Relaxed structures from a DFT study of Si on Co's site at the basal ⟨a⟩ edge dislocation in Co (P63/mmc)

They can include metastable forms and reference structures, such as a clean host or a free molecule. Learned potentials proposed many of the starting structures, and made any amorphous part.

The defect in the dipole's cell (Co743Si, net moment 1231.7 μB), relaxed in RPBE with the first 504 atoms held:
744
Lattice="39.1538 0 0 0.0682 24.4975 2.1788 0 0 8.7151" pbc="T T T"
Co 9.427 5.296 0.511
Co 12.111 5.293 0.528
Co 4.012 5.225 0.642
Co 6.728 5.303 0.561
Co 14.832 5.261 0.603
Co 19.924 0.987 0.742
Co 1.569 1.085 0.725
Co 17.309 1.12 0.718
Co 4.181 1.202 0.7
Co 14.694 1.227 0.691
Co 6.795 1.272 0.68
Co 9.428 1.291 0.673
Co 12.07 1.279 0.676
Co 25.227 4.828 0.71
Co 27.77 4.785 0.712
Co 30.311 4.782 0.713
Co 32.853 4.818 0.712
Co 22.678 4.904 0.705
Co 35.397 4.888 0.71
Co 20.113 5.01 0.694
Co 37.952 4.985 0.704
Co 1.378 5.101 0.686
Co 17.511 5.135 0.667
Co 27.724 0.73 0.791
Co 25.126 0.775 0.777
Co 22.529 0.862 0.76
Co 5.88 9.446 0.857
Co 10.704 9.447 0.927
Co 8.297 9.457 0.914
Co 13.114 9.45 0.887
Co 8.098 3.301 1.234
Co 10.758 3.294 1.22
Co 2.815 3.167 1.345
Co 16.056 3.208 1.316
Co 5.452 3.277 1.287
Co 13.414 3.287 1.257
Co 29.032 2.748 1.447
Co 23.881 2.838 1.432
Co 26.457 2.773 1.443
Co 31.605 2.765 1.446
Co 34.178 2.823 1.438
Co 21.295 2.939 1.408
Co 36.756 2.914 1.421
Co 0.197 3.033 1.391
Co 18.688 3.068 1.37
Co 26.546 6.84 1.409
Co 29.05 6.818 1.407
Co 31.555 6.834 1.409
Co 24.046 6.899 1.417
Co 34.058 6.886 1.416
Co 21.556 6.989 1.432
Co 36.555 6.968 1.428
Co 39.034 7.077 1.449
Co 24.162 10.996 1.392
Co 21.711 11.099 1.433
Co 21.816 15.221 1.413
Co 19.091 7.109 1.463
Co 2.326 7.209 1.496
Co 16.668 7.256 1.538
Co 19.27 11.233 1.478
Co 16.831 11.371 1.524
Co 19.377 15.364 1.459
Co 16.923 15.485 1.489
Co 7.018 15.61 1.521
Co 9.498 15.634 1.53
Co 11.977 15.621 1.527
Co 14.454 15.571 1.511
Co 4.726 7.351 1.606
Co 4.603 11.448 1.552
Co 7.053 11.51 1.598
Co 9.497 11.519 1.625
Co 11.937 11.513 1.614
Co 14.385 11.471 1.573
Co 7.105 7.394 1.748
Co 14.284 7.38 1.679
Co 9.499 7.357 1.81
Co 11.901 7.366 1.789
Co 8.084 5.301 2.708
Co 10.768 5.293 2.689
Co 13.466 5.29 2.739
Co 2.685 5.163 2.847
Co 16.184 5.202 2.819
Co 5.364 5.279 2.782
Co 24.104 8.946 2.848
Co 26.58 8.887 2.831
Co 24.179 13.047 2.793
Co 21.736 13.16 2.842
Co 21.909 17.282 2.842
Co 23.828 0.813 2.948
Co 21.228 0.921 2.93
Co 0.264 1.021 2.915
Co 2.875 1.147 2.892
Co 18.617 1.054 2.909
Co 5.487 1.244 2.867
Co 16.001 1.18 2.883
Co 8.109 1.286 2.854
Co 10.75 1.288 2.852
Co 13.384 1.26 2.861
Co 26.499 4.802 2.89
Co 29.041 4.779 2.891
Co 31.582 4.795 2.891
Co 34.124 4.849 2.89
Co 23.953 4.862 2.887
Co 36.673 4.933 2.886
Co 0.084 5.042 2.875
Co 21.398 4.954 2.88
Co 18.818 5.07 2.862
Co 21.639 9.041 2.872
Co 19.189 9.169 2.905
Co 2.234 9.27 2.934
Co 19.297 13.301 2.887
Co 16.854 13.429 2.932
Co 19.474 17.422 2.902
Co 17 17.535 2.927
Co 14.507 17.618 2.94
Co 6.996 17.656 2.944
Co 9.501 17.681 2.947
Co 12.005 17.668 2.946
Co 17.234 21.588 2.938
Co 4.356 21.657 2.92
Co 6.929 21.723 2.91
Co 12.077 21.736 2.91
Co 14.652 21.68 2.919
Co 9.502 21.751 2.907
Co 26.424 0.747 2.964
Co 16.754 9.315 2.956
Co 4.665 9.403 2.997
Co 14.325 9.43 3.032
Co 4.591 13.5 2.958
Co 14.402 13.522 2.971
Co 7.047 13.562 2.987
Co 9.499 13.581 2.998
Co 11.949 13.57 2.994
Co 22.46 21.324 3.022
Co 19.834 21.465 2.972
Co 9.501 9.449 3.107
Co 7.091 9.462 3.068
Co 11.908 9.45 3.091
Co 6.774 3.299 3.437
Co 9.428 3.297 3.399
Co 12.088 3.293 3.412
Co 1.503 3.099 3.549
Co 17.375 3.14 3.523
Co 4.133 3.23 3.496
Co 14.736 3.26 3.465
Co 25.169 2.801 3.617
Co 27.744 2.755 3.625
Co 30.319 2.752 3.626
Co 32.892 2.789 3.622
Co 22.59 2.884 3.6
Co 35.466 2.864 3.609
Co 19.995 3.001 3.57
Co 38.051 2.971 3.586
Co 27.798 6.824 3.586
Co 30.302 6.821 3.586
Co 22.799 6.94 3.602
Co 25.295 6.865 3.591
Co 32.807 6.855 3.591
Co 35.308 6.923 3.6
Co 20.319 7.046 3.622
Co 37.798 7.02 3.615
Co 1.109 7.141 3.646
Co 22.936 11.042 3.591
Co 25.389 10.961 3.555
Co 20.49 11.164 3.634
Co 23.031 15.149 3.56
Co 20.598 15.294 3.617
Co 15.861 19.616 3.647
Co 5.689 19.667 3.643
Co 8.231 19.712 3.642
Co 10.772 19.718 3.642
Co 13.314 19.685 3.644
Co 21.213 23.411 3.63
Co 18.601 23.545 3.607
Co 3.012 23.633 3.595
Co 5.606 23.722 3.579
Co 13.402 23.739 3.573
Co 15.998 23.662 3.589
Co 8.2 23.768 3.565
Co 10.802 23.773 3.561
Co 17.873 7.18 3.671
Co 3.531 7.281 3.721
Co 18.051 11.304 3.68
Co 3.38 11.396 3.708
Co 15.61 11.429 3.727
Co 18.152 15.428 3.654
Co 15.69 15.533 3.68
Co 5.779 15.585 3.692
Co 8.258 15.627 3.706
Co 10.738 15.632 3.709
Co 13.216 15.601 3.699
Co 23.664 19.266 3.73
Co 21.01 19.397 3.677
Co 18.421 19.517 3.656
Co 23.829 23.294 3.657
Co 15.473 7.331 3.782
Co 5.828 11.487 3.755
Co 8.277 11.519 3.794
Co 10.717 11.517 3.803
Co 13.16 11.499 3.775
Co 5.916 7.396 3.861
Co 13.095 7.382 3.925
Co 8.299 7.373 3.97
Co 10.701 7.354 3.988
Co 6.728 5.302 4.919
Co 9.427 5.296 4.868
Co 12.111 5.294 4.886
Co 14.694 1.227 5.049
Co 6.795 1.272 5.037
Co 9.428 1.291 5.031
Co 12.07 1.279 5.034
Co 1.378 5.101 5.043
Co 17.511 5.135 5.024
Co 4.011 5.226 4.999
Co 14.831 5.261 4.96
Co 25.342 8.911 5.017
Co 27.82 8.871 5.004
Co 22.87 8.989 5.038
Co 22.956 13.097 4.997
Co 20.517 13.23 5.044
Co 23.109 17.205 4.966
Co 27.724 0.73 5.149
Co 25.126 0.775 5.135
Co 22.529 0.862 5.118
Co 19.924 0.987 5.099
Co 1.569 1.085 5.083
Co 17.309 1.12 5.075
Co 4.181 1.202 5.058
Co 25.227 4.828 5.067
Co 27.77 4.785 5.07
Co 30.311 4.782 5.07
Co 32.853 4.818 5.07
Co 22.678 4.904 5.063
Co 35.397 4.888 5.068
Co 20.113 5.01 5.052
Co 37.952 4.985 5.061
Co 20.412 9.102 5.065
Co 1.014 9.201 5.09
Co 17.97 9.241 5.106
Co 3.45 9.34 5.14
Co 18.077 13.368 5.088
Co 15.628 13.481 5.131
Co 20.697 17.355 5.057
Co 18.241 17.482 5.096
Co 5.744 17.63 5.119
Co 13.257 17.647 5.123
Co 15.755 17.58 5.113
Co 8.248 17.673 5.125
Co 10.753 17.679 5.126
Co 18.531 21.53 5.132
Co 15.941 21.639 5.106
Co 5.642 21.695 5.093
Co 8.215 21.742 5.087
Co 10.789 21.749 5.087
Co 13.364 21.713 5.092
Co 5.88 9.446 5.214
Co 15.539 9.382 5.171
Co 13.114 9.45 5.245
Co 5.819 13.536 5.153
Co 8.274 13.576 5.174
Co 10.724 13.579 5.176
Co 13.175 13.552 5.164
Co 23.78 21.263 5.231
Co 21.144 21.395 5.174
Co 10.704 9.447 5.285
Co 8.297 9.457 5.272
Co 5.452 3.278 5.645
Co 8.099 3.301 5.591
Co 10.759 3.294 5.577
Co 13.414 3.287 5.615
Co 0.197 3.033 5.748
Co 18.688 3.068 5.727
Co 2.815 3.167 5.703
Co 16.056 3.208 5.674
Co 24.162 10.996 5.749
Co 6.902 23.75 5.75
Co 9.5 23.775 5.739
Co 12.103 23.761 5.744
Co 29.031 2.748 5.805
Co 23.881 2.838 5.789
Co 26.457 2.773 5.801
Co 31.605 2.765 5.803
Co 34.178 2.823 5.795
Co 21.295 2.939 5.766
Co 36.756 2.914 5.778
Co 26.546 6.84 5.767
Co 29.05 6.818 5.765
Co 31.555 6.834 5.767
Co 24.046 6.899 5.774
Co 34.058 6.886 5.774
Co 21.556 6.989 5.789
Co 36.555 6.968 5.786
Co 19.091 7.109 5.82
Co 39.034 7.077 5.806
Co 21.711 11.099 5.791
Co 19.27 11.233 5.835
Co 21.816 15.221 5.771
Co 19.377 15.364 5.816
Co 16.923 15.485 5.847
Co 19.71 19.459 5.843
Co 17.138 19.57 5.829
Co 6.96 19.694 5.821
Co 9.501 19.72 5.82
Co 12.043 19.706 5.822
Co 14.587 19.655 5.824
Co 22.522 23.348 5.822
Co 25.137 23.254 5.847
Co 19.906 23.478 5.797
Co 17.298 23.608 5.777
Co 4.309 23.683 5.766
Co 14.7 23.706 5.76
Co 2.326 7.209 5.854
Co 16.668 7.256 5.895
Co 4.603 11.448 5.91
Co 16.831 11.371 5.882
Co 14.385 11.471 5.93
Co 7.018 15.61 5.879
Co 9.498 15.634 5.888
Co 11.977 15.621 5.884
Co 14.454 15.571 5.869
Co 22.325 19.331 5.877
Co 4.726 7.352 5.964
Co 14.284 7.38 6.036
Co 7.053 11.51 5.956
Co 9.497 11.519 5.982
Co 11.937 11.513 5.972
Co 7.105 7.393 6.106
Co 11.901 7.366 6.147
Co 9.498 7.357 6.167
Co 10.768 5.293 7.047
Co 5.364 5.28 7.14
Co 8.084 5.301 7.065
Co 13.467 5.29 7.097
Co 2.875 1.147 7.249
Co 5.487 1.244 7.225
Co 16.001 1.18 7.24
Co 8.109 1.286 7.211
Co 10.75 1.288 7.21
Co 13.385 1.26 7.218
Co 26.499 4.802 7.247
Co 29.041 4.779 7.249
Co 31.582 4.795 7.249
Co 34.124 4.849 7.248
Co 23.953 4.862 7.244
Co 36.673 4.933 7.244
Co 0.084 5.042 7.233
Co 21.398 4.954 7.237
Co 18.818 5.07 7.22
Co 2.685 5.163 7.205
Co 16.184 5.202 7.176
Co 24.104 8.946 7.205
Co 26.58 8.887 7.188
Co 21.639 9.041 7.229
Co 24.179 13.047 7.151
Co 21.736 13.16 7.199
Co 19.297 13.3 7.245
Co 21.909 17.282 7.2
Co 26.424 0.747 7.322
Co 23.828 0.813 7.305
Co 21.228 0.921 7.288
Co 0.264 1.021 7.273
Co 18.617 1.054 7.266
Co 19.189 9.169 7.262
Co 2.234 9.27 7.291
Co 16.754 9.314 7.314
Co 16.854 13.429 7.289
Co 4.591 13.5 7.315
Co 14.402 13.522 7.328
Co 7.047 13.562 7.345
Co 19.474 17.422 7.259
Co 17.001 17.535 7.285
Co 14.507 17.618 7.297
Co 6.996 17.656 7.302
Co 9.501 17.681 7.305
Co 12.005 17.668 7.304
Co 19.834 21.465 7.33
Co 17.234 21.588 7.296
Co 4.356 21.658 7.278
Co 6.929 21.723 7.268
Co 12.077 21.736 7.267
Co 14.652 21.68 7.276
Co 9.502 21.751 7.265
Co 4.665 9.403 7.354
Co 14.325 9.43 7.389
Co 7.091 9.461 7.426
Co 11.908 9.45 7.449
Co 9.499 13.581 7.356
Co 11.949 13.57 7.351
Co 22.461 21.324 7.38
Co 9.501 9.449 7.464
Co 6.773 3.299 7.794
Co 9.428 3.296 7.756
Co 12.088 3.293 7.769
Co 14.736 3.26 7.823
Co 19.995 3.001 7.927
Co 38.051 2.971 7.944
Co 1.503 3.099 7.906
Co 17.375 3.14 7.881
Co 4.133 3.23 7.853
Co 27.798 6.824 7.944
Co 30.302 6.821 7.944
Co 25.295 6.865 7.948
Co 32.807 6.855 7.948
Co 22.936 11.042 7.948
Co 25.389 10.961 7.912
Co 23.031 15.149 7.917
Co 5.605 23.722 7.937
Co 13.402 23.739 7.93
Co 15.998 23.662 7.947
Co 8.2 23.768 7.922
Co 10.802 23.773 7.919
Co 25.169 2.801 7.975
Co 27.744 2.755 7.982
Co 30.319 2.752 7.983
Co 32.892 2.789 7.979
Co 22.59 2.884 7.958
Co 35.466 2.864 7.967
Co 22.799 6.94 7.959
Co 35.308 6.923 7.958
Co 20.319 7.046 7.98
Co 37.798 7.02 7.973
Co 1.109 7.141 8.003
Co 17.873 7.18 8.028
Co 20.49 11.164 7.992
Co 18.051 11.304 8.037
Co 20.598 15.294 7.975
Co 18.152 15.428 8.011
Co 15.69 15.532 8.037
Co 5.779 15.585 8.049
Co 21.01 19.397 8.035
Co 18.421 19.517 8.013
Co 15.861 19.616 8.005
Co 5.689 19.667 8
Co 8.231 19.712 7.999
Co 10.772 19.718 8
Co 13.314 19.685 8.001
Co 23.829 23.294 8.014
Co 21.214 23.411 7.987
Co 18.601 23.545 7.965
Co 3.012 23.633 7.953
Co 3.531 7.281 8.078
Co 15.473 7.33 8.139
Co 3.38 11.396 8.066
Co 15.61 11.429 8.085
Co 5.828 11.487 8.112
Co 13.16 11.5 8.132
Co 8.258 15.627 8.063
Co 10.738 15.632 8.067
Co 13.216 15.601 8.056
Co 23.664 19.265 8.088
Co 5.916 7.397 8.218
Co 8.276 11.519 8.152
Co 10.717 11.517 8.16
Co 8.298 7.372 8.327
Co 10.701 7.354 8.346
Co 13.095 7.382 8.282
Co 23.109 17.205 9.323
Co 25.342 8.911 9.374
Co 27.82 8.871 9.362
Co 22.87 8.989 9.395
Co 20.412 9.102 9.423
Co 1.014 9.201 9.448
Co 22.956 13.097 9.354
Co 20.517 13.23 9.401
Co 18.077 13.368 9.446
Co 20.697 17.355 9.415
Co 5.642 21.695 9.45
Co 8.215 21.742 9.444
Co 10.789 21.749 9.444
Co 13.364 21.713 9.449
Co 17.97 9.241 9.464
Co 3.45 9.34 9.498
Co 15.539 9.382 9.529
Co 5.819 13.536 9.511
Co 15.628 13.481 9.489
Co 8.274 13.576 9.531
Co 10.724 13.579 9.534
Co 13.175 13.551 9.521
Co 18.241 17.482 9.453
Co 5.744 17.63 9.477
Co 13.257 17.647 9.48
Co 15.755 17.58 9.471
Co 8.248 17.673 9.482
Co 10.753 17.679 9.484
Co 21.144 21.395 9.532
Co 18.531 21.53 9.49
Co 15.941 21.639 9.463
Co 23.78 21.263 9.588
Co 17.298 23.608 10.134
Co 4.309 23.683 10.124
Co 6.902 23.75 10.108
Co 14.7 23.706 10.117
Co 9.5 23.776 10.097
Co 12.103 23.761 10.102
Co 22.325 19.33 10.234
Co 19.71 19.459 10.2
Co 17.138 19.57 10.187
Co 6.96 19.694 10.178
Co 9.501 19.72 10.178
Co 12.043 19.706 10.179
Co 14.587 19.655 10.181
Co 22.522 23.348 10.18
Co 25.137 23.254 10.204
Co 19.906 23.478 10.154
Co 38.114 0.956 0.747
Co 30.327 0.725 0.792
Co 32.924 0.762 0.779
Co 35.514 0.839 0.763
Co 24.245 15.089 1.342
Co 26.615 10.937 1.364
Co 29.065 10.919 1.356
Co 31.517 10.93 1.363
Co 33.972 10.976 1.387
Co 36.426 11.073 1.428
Co 36.332 15.199 1.411
Co 38.872 11.2 1.467
Co 2.159 11.333 1.508
Co 38.771 15.334 1.456
Co 2.071 15.456 1.483
Co 4.54 15.55 1.504
Co 29.1 17.146 2.538
Co 26.687 17.123 2.584
Co 31.499 17.128 2.577
Co 26.629 12.991 2.747
Co 29.072 12.984 2.728
Co 31.512 12.985 2.749
Co 24.303 17.138 2.714
Si 33.865 17.08 2.709
Co 29.059 8.866 2.824
Co 31.538 8.88 2.83
Co 34.017 8.93 2.846
Co 33.964 13.019 2.79
Co 36.411 13.133 2.839
Co 36.218 17.26 2.844
Co 34.219 0.795 2.949
Co 36.813 0.893 2.934
Co 36.489 9.018 2.867
Co 38.945 9.135 2.894
Co 38.848 13.27 2.882
Co 2.138 13.398 2.92
Co 38.661 17.392 2.902
Co 1.995 17.507 2.924
Co 4.491 17.596 2.936
Co 1.773 21.558 2.94
Co 29.026 0.724 2.973
Co 31.627 0.737 2.965
Co 35.694 21.29 3.028
Co 38.325 21.433 2.974
Co 25.101 21.222 3.081
Co 27.75 21.206 3.127
Co 30.409 21.204 3.127
Co 33.065 21.196 3.081
Co 27.874 15.051 3.43
Co 30.282 15.056 3.428
Co 27.841 10.925 3.537
Co 30.29 10.922 3.536
Co 32.698 15.027 3.478
Co 25.46 15.055 3.482
Co 32.744 10.948 3.552
Co 35.201 11.018 3.587
Co 37.651 11.134 3.627
Co 35.122 15.094 3.564
Co 37.549 15.269 3.616
Co 0.842 15.399 3.648
Co 3.142 19.589 3.645
Co 36.952 23.378 3.634
Co 0.41 23.511 3.613
Co 0.94 11.267 3.666
Co 3.304 15.507 3.672
Co 34.47 19.205 3.727
Co 37.144 19.365 3.677
Co 0.582 19.486 3.653
Co 26.448 23.228 3.675
Co 29.087 23.21 3.681
Co 31.727 23.215 3.677
Co 34.34 23.27 3.66
Co 26.387 19.204 3.809
Co 29.07 19.208 3.843
Co 31.744 19.211 3.819
Co 27.883 17.14 4.727
Co 30.29 17.143 4.722
Co 25.492 17.112 4.818
Co 32.687 17.117 4.801
Co 25.405 13.012 4.948
Co 27.851 12.984 4.912
Co 30.29 12.985 4.911
Co 32.736 13.002 4.945
Co 30.299 8.868 5.004
Co 32.779 8.901 5.016
Co 35.255 8.97 5.036
Co 35.19 13.077 4.994
Co 37.63 13.201 5.039
Co 35.06 17.169 4.987
Co 32.923 0.76 5.136
Co 35.515 0.84 5.12
Co 38.115 0.956 5.104
Co 37.719 9.074 5.059
Co 0.917 13.334 5.079
Co 3.364 13.453 5.118
Co 37.461 17.326 5.062
Co 0.757 17.452 5.093
Co 3.243 17.554 5.109
Co 0.477 21.498 5.133
Co 3.067 21.611 5.107
Co 30.327 0.726 5.15
Co 34.386 21.226 5.224
Co 37.019 21.365 5.176
Co 26.424 21.206 5.287
Co 29.083 21.205 5.314
Co 31.739 21.203 5.291
Co 26.669 15.047 5.63
Co 31.486 15.048 5.623
Co 29.078 15.055 5.601
Co 26.616 10.937 5.722
Co 29.066 10.92 5.713
Co 31.516 10.93 5.719
Co 33.972 10.979 5.746
Co 24.247 15.09 5.699
Co 33.906 15.063 5.704
Co 36.427 11.074 5.786
Co 38.873 11.2 5.825
Co 36.34 15.192 5.776
Co 38.775 15.333 5.814
Co 2.073 15.455 5.841
Co 38.449 19.429 5.842
Co 1.866 19.541 5.827
Co 4.416 19.632 5.822
Co 33.04 23.235 5.85
Co 35.646 23.319 5.825
Co 38.259 23.446 5.801
Co 1.712 23.574 5.782
Co 2.16 11.333 5.865
Co 4.541 15.55 5.861
Co 35.837 19.301 5.878
Co 27.765 23.214 5.858
Co 30.408 23.211 5.86
Co 25.025 19.218 5.95
Co 27.736 19.205 6.014
Co 30.412 19.203 6.02
Co 33.123 19.209 5.955
Co 26.682 17.123 6.94
Co 29.083 17.146 6.896
Co 31.486 17.118 6.922
Co 26.629 12.991 7.105
Co 29.071 12.982 7.086
Co 31.512 12.983 7.101
Co 33.964 13.029 7.148
Co 24.302 17.137 7.072
Co 33.854 17.122 7.067
Co 29.059 8.865 7.181
Co 31.539 8.88 7.187
Co 34.017 8.932 7.204
Co 36.488 9.018 7.225
Co 36.407 13.134 7.198
Co 38.847 13.268 7.239
Co 36.235 17.254 7.213
Co 29.026 0.722 7.331
Co 31.627 0.738 7.323
Co 34.219 0.795 7.308
Co 36.813 0.894 7.292
Co 38.945 9.135 7.252
Co 2.138 13.397 7.277
Co 38.674 17.392 7.261
Co 1.996 17.506 7.282
Co 4.492 17.596 7.294
Co 38.328 21.436 7.331
Co 1.774 21.558 7.298
Co 25.101 21.222 7.439
Co 33.064 21.208 7.439
Co 35.703 21.3 7.379
Co 27.752 21.205 7.486
Co 30.413 21.202 7.49
Co 30.279 15.049 7.785
Co 32.69 15.037 7.834
Co 25.459 15.055 7.84
Co 27.872 15.05 7.788
Co 27.841 10.924 7.894
Co 30.29 10.92 7.893
Co 32.743 10.949 7.909
Co 35.2 11.021 7.944
Co 35.117 15.133 7.92
Co 37.651 11.134 7.985
Co 0.94 11.267 8.024
Co 37.551 15.266 7.974
Co 0.844 15.397 8.007
Co 3.305 15.506 8.03
Co 37.149 19.37 8.031
Co 0.583 19.487 8.012
Co 3.142 19.59 8.003
Co 26.448 23.228 8.033
Co 29.086 23.209 8.038
Co 31.726 23.217 8.036
Co 34.343 23.273 8.02
Co 36.954 23.383 7.992
Co 0.41 23.512 7.97
Co 34.495 19.248 8.083
Co 26.387 19.204 8.166
Co 29.076 19.205 8.204
Co 31.759 19.197 8.165
Co 27.876 17.138 9.088
Co 30.274 17.139 9.081
Co 32.649 17.092 9.149
Co 25.49 17.112 9.176
Co 25.404 13.011 9.305
Co 27.85 12.983 9.269
Co 30.291 12.979 9.268
Co 32.738 13.003 9.302
Co 35.186 13.077 9.35
Co 35.021 17.194 9.339
Co 30.299 8.868 9.361
Co 32.778 8.901 9.373
Co 35.255 8.97 9.393
Co 37.719 9.074 9.416
Co 37.626 13.202 9.398
Co 0.914 13.334 9.437
Co 37.444 17.327 9.42
Co 3.363 13.453 9.475
Co 0.752 17.452 9.453
Co 3.242 17.554 9.467
Co 37.018 21.368 9.533
Co 0.477 21.499 9.491
Co 3.066 21.611 9.465
Co 26.424 21.206 9.644
Co 31.753 21.185 9.648
Co 34.378 21.237 9.589
Co 29.084 21.203 9.673
Co 26.667 15.047 9.988
Co 31.476 15.035 9.983
Co 29.073 15.052 9.958
Co 33.898 15.045 10.052
Co 1.712 23.574 10.14
Co 35.846 19.314 10.228
Co 38.449 19.429 10.2
Co 1.865 19.54 10.185
Co 4.416 19.632 10.18
Co 27.766 23.213 10.215
Co 30.412 23.206 10.214
Co 33.036 23.237 10.208
Co 35.647 23.318 10.185
Co 38.26 23.447 10.16
Co 25.026 19.218 10.308
Co 33.136 19.17 10.323
Co 27.736 19.205 10.371
Co 30.429 19.2 10.372
